Relaxed point defects in Rb2WO4 (C2/m)

Each is one defect in a periodic cell, named by the atoms that it adds and removes. Nearby atoms may have rearranged, and its site needn't be the most stable one. Unless it was free, the lattice is the bulk crystal's, which may come from another functional.

Ba in place of one Rb atom (BaO32Rb15W8, charge -1), relaxed in r2SCAN:
56
Lattice="3.4204 6.271 -7.0837 3.4204 -6.271 -7.0837 -9.4523 0 -7.0956" pbc="T T T"
W -1.039 0.031 -19.687
O -2.528 0.012 -18.701
O 0.447 0.066 -18.663
Rb -3.188 0.016 -15.977
Rb 1.049 -0.066 -15.681
O -1.27 -1.697 -14.736
O -1.197 1.733 -14.734
O -4.522 -1.388 -13.679
O -4.471 -4.798 -13.648
O -4.404 1.514 -13.633
O 1.871 1.728 -13.58
O -4.393 4.843 -13.624
O 1.719 -1.544 -13.183
Rb -6.709 -3.133 -12.6
W -4.542 0.048 -12.623
W 1.879 3.186 -12.555
Rb -6.603 3.169 -12.543
W 1.842 -3.211 -12.436
Rb 3.928 -0.128 -12.421
Rb -0.318 0.006 -12.397
Rb -2.589 -3.021 -12.341
Rb -2.42 3.116 -12.277
O 0.038 -3.504 -11.905
O -6.057 0.076 -11.683
O 3.382 3.183 -11.578
O -3.121 -0.014 -11.531
O 0.405 3.243 -11.532
O -5.929 -2.943 -9.695
O 3.484 0.035 -9.658
O 0.457 0.14 -9.68
O -5.897 3.009 -9.739
O -2.992 -2.994 -9.521
O -2.969 3.103 -9.508
Rb 3.963 -3.132 -9.154
Rb -0.114 -3.113 -9.112
Rb -6.618 0.032 -8.939
Rb 4.087 3.182 -8.816
Rb -2.271 0.037 -8.746
W 1.962 0.016 -8.71
W -4.516 -3.028 -8.596
W -4.517 3.078 -8.606
Rb -0.179 3.093 -8.603
O 1.825 -4.807 -7.716
O 1.879 -1.453 -7.701
O 1.988 1.449 -7.652
O 1.869 4.846 -7.696
O -4.611 1.607 -7.585
O -4.574 -1.617 -7.49
O -1.546 -1.628 -6.5
O -1.535 1.349 -6.12
Rb 0.643 0.05 -5.304
Ba -3.617 0.181 -5.347
O 0.218 3.088 -4.892
O -3.011 -0.071 -2.685
O 0.035 -0.032 -2.545
W -1.52 0.014 -1.663

Ba in place of one Rb atom (BaO32Rb15W8, atomic moments summing to 0.8 μB), relaxed in r2SCAN:
56
Lattice="3.4204 6.271 -7.0837 3.4204 -6.271 -7.0837 -9.4523 0 -7.0956" pbc="T T T"
W -1.024 0.036 -19.705
O -2.501 0.022 -18.701
O 0.49 0.064 -18.716
Rb -3.172 0.026 -15.98
Rb 1.036 -0.033 -15.771
O -1.248 -1.693 -14.71
O -1.181 1.736 -14.72
O -4.465 -4.789 -13.661
O -4.53 -1.412 -13.684
O -4.438 1.5 -13.654
O 1.894 1.747 -13.593
O -4.411 4.848 -13.642
O 1.751 -1.618 -13.367
W -4.558 0.035 -12.642
W 1.867 3.199 -12.557
W 1.849 -3.206 -12.494
Rb -6.712 -3.141 -12.538
Rb -0.303 0.035 -12.461
Rb -6.646 3.163 -12.505
Rb 3.928 -0.087 -12.409
Rb -2.557 -3.018 -12.32
Rb -2.476 3.105 -12.288
O 0.154 -3.51 -11.778
O -6.074 0.067 -11.701
O -3.124 -0.01 -11.564
O 0.373 3.249 -11.567
O 3.346 3.2 -11.551
O -5.922 -2.944 -9.673
O 0.49 0.079 -9.725
O -5.909 3.014 -9.709
O 3.473 -0.011 -9.639
O -2.985 -2.99 -9.509
O -2.974 3.114 -9.499
Rb -0.147 -3.116 -8.983
Rb 4.034 -3.136 -8.934
Rb -6.6 0.028 -8.948
Rb -2.279 0.024 -8.83
Rb 4.096 3.172 -8.788
W 1.955 0.005 -8.691
Rb -0.183 3.083 -8.711
W -4.508 -3.024 -8.58
W -4.517 3.088 -8.592
O 1.804 -4.819 -7.707
O 1.853 -1.464 -7.682
O 1.839 4.826 -7.681
O 1.943 1.448 -7.647
O -4.562 -1.61 -7.474
O -4.583 1.632 -7.545
O -1.544 -1.597 -6.486
O -1.527 1.452 -6.316
Ba -3.611 0.132 -5.406
Rb 0.62 0.036 -5.3
O 0.105 3.079 -4.676
O -2.954 -0.045 -2.74
O 0.025 -0.007 -2.534
W -1.52 -0.005 -1.643
